Relaxed structures from a DFT study of Sr in place of Hf paired with a vacancy of O at the 180° domain wall on (010) in polar orthorhombic (Pca21) Hf0.5Zr0.5O2

They can include metastable forms and reference structures, such as a clean host or a free molecule. Learned potentials proposed many of the starting structures, and made any amorphous part.

The defect with the wall at one place (Hf27O111SrZr28), relaxed in r2SCAN+rVV10:
167
Lattice="5.0629 5.2509 0 -5.0629 5.2509 0 0.001 0.0001 35.2089" pbc="T T T"
O -1.225 1.374 0.231
O -3.772 6.502 0.232
O 1.291 6.502 0.232
O -1.225 6.625 0.231
Hf 0.074 2.803 1.147
Hf 0.074 8.054 1.146
Zr -2.46 5.071 1.15
Zr 2.603 5.071 1.15
O -3.105 3.266 2.101
O 1.958 3.266 2.102
O -0.565 4.557 2.13
O -0.565 9.807 2.13
O -0.543 1.93 2.877
O -3.087 5.894 2.901
O 1.976 5.894 2.901
O -0.543 7.181 2.877
Hf 0.11 0.168 3.842
Hf 0.11 5.419 3.841
Zr -2.421 7.7 3.833
Zr 2.642 7.7 3.833
O -1.147 3.855 4.803
O -3.694 4.007 4.8
O 1.368 4.008 4.801
O -1.148 9.105 4.803
O -1.144 1.227 5.217
O -1.144 6.477 5.217
O -3.69 6.635 5.219
O 1.373 6.635 5.219
Hf 0.113 2.79 6.161
Zr -2.418 5.075 6.167
Zr 2.646 5.075 6.168
Hf 0.113 8.04 6.163
O -3.099 3.28 7.137
O 1.962 3.281 7.138
O -0.559 4.532 7.167
O -0.555 9.786 7.163
O -0.547 1.907 7.871
O -3.092 5.905 7.896
O 1.975 5.902 7.899
O -0.547 7.159 7.871
Zr -2.404 7.699 8.849
Zr 2.665 7.7 8.846
Hf 0.129 0.165 8.856
Hf 0.131 5.408 8.86
O -1.123 3.84 9.825
O -3.669 4.008 9.815
O 1.389 4.005 9.826
O -1.126 9.103 9.813
O -1.119 1.227 10.238
O -1.121 6.475 10.227
O -3.668 6.634 10.233
O 1.398 6.635 10.231
Hf 0.136 2.782 11.196
Zr -2.395 5.071 11.183
Zr 2.673 5.073 11.186
Hf 0.143 8.053 11.161
O 1.999 3.271 12.148
O -3.07 3.27 12.158
O -0.512 4.541 12.162
O -0.496 9.809 12.152
O -0.52 1.916 12.943
O -3.069 5.874 12.914
O 2.006 5.907 12.917
O -0.529 7.159 12.869
Zr -2.368 7.672 13.847
Hf 0.131 0.143 13.902
Hf 0.135 5.459 13.85
Zr 2.659 7.704 13.885
O -1.155 9.128 14.715
O -1.124 3.925 14.781
O 1.382 3.991 14.795
O -3.675 3.988 14.867
O -3.641 6.622 15.241
O 1.414 6.618 15.241
O -1.095 6.488 15.283
O -1.098 1.318 15.384
Hf 0.207 2.893 16.004
Hf 0.135 8.032 16.226
Zr -2.389 5.056 16.266
Zr 2.653 5.056 16.266
O -0.657 9.717 17.005
O 1.857 3.291 17.235
O -3.12 3.316 17.264
O -0.552 4.357 17.257
O -2.858 5.985 17.932
O 2.135 5.953 18.019
O -0.407 7.184 18
Sr 0.043 0.155 18.917
Hf 0.06 5.39 18.983
Zr -2.418 7.706 19.009
Zr 2.416 7.773 19.129
O -1.188 3.864 19.855
O 1.323 4.037 19.932
O -3.722 3.94 20.093
O -1.26 8.991 20.104
O -1.181 6.424 20.331
O -1.305 1.425 20.409
O 1.403 1.484 20.421
O 1.249 6.585 20.391
Hf 0.055 2.81 21.326
Zr 2.606 5.088 21.341
Zr -2.481 5.108 21.359
Hf 0.042 8.031 21.392
O 1.894 3.331 22.339
O -0.617 4.569 22.294
O -0.589 9.84 22.325
O -3.153 3.286 22.351
O -0.586 1.952 23.079
O -3.15 5.909 23.099
O 1.904 5.914 23.084
O -0.645 7.175 23.08
Hf 0.042 0.189 24.049
Hf 0.041 5.425 24.036
Zr -2.512 7.715 24.041
Zr 2.578 7.704 24.043
O 1.26 3.893 24.991
O -1.247 4.003 24.975
O 3.81 4.002 24.973
O 1.266 9.139 24.986
O 1.294 1.383 25.431
O -1.22 6.505 25.431
O 3.846 6.505 25.437
O 1.29 6.625 25.419
Hf 0 8.057 26.344
Hf 0.001 2.811 26.355
Zr -2.527 5.081 26.352
Zr 2.534 5.08 26.355
O -1.878 3.273 27.299
O 0.645 4.563 27.335
O -1.879 8.524 27.299
O 0.642 9.815 27.331
O 0.633 1.941 28.082
O -1.887 5.898 28.107
O 3.177 5.898 28.107
O 0.635 7.191 28.076
Hf -0.009 0.176 29.045
Hf -0.01 5.43 29.047
Zr -2.54 7.706 29.037
Zr 2.522 7.705 29.037
O 1.256 3.868 30
O -1.261 4.009 29.995
O 3.802 4.009 29.996
O 1.256 9.118 29.999
O -1.265 1.386 30.425
O -3.811 6.491 30.422
O 1.252 6.492 30.421
O -1.265 6.638 30.426
Hf -0.002 2.8 31.361
Zr -2.534 5.081 31.367
Zr 2.529 5.081 31.367
Hf -0.002 8.051 31.362
O -1.871 3.275 32.316
O 0.647 4.56 32.34
O -1.871 8.526 32.316
O 0.648 9.81 32.34
O 0.659 1.939 33.091
O -1.863 5.892 33.119
O 3.2 5.891 33.119
O 0.659 7.19 33.091
Hf 0.024 0.18 34.057
Hf 0.024 5.431 34.057
Zr -2.506 7.698 34.051
Zr 2.557 7.698 34.051
O -1.195 3.879 34.986
O -3.743 3.998 34.988
O 1.32 3.998 34.988
O -1.195 9.13 34.986
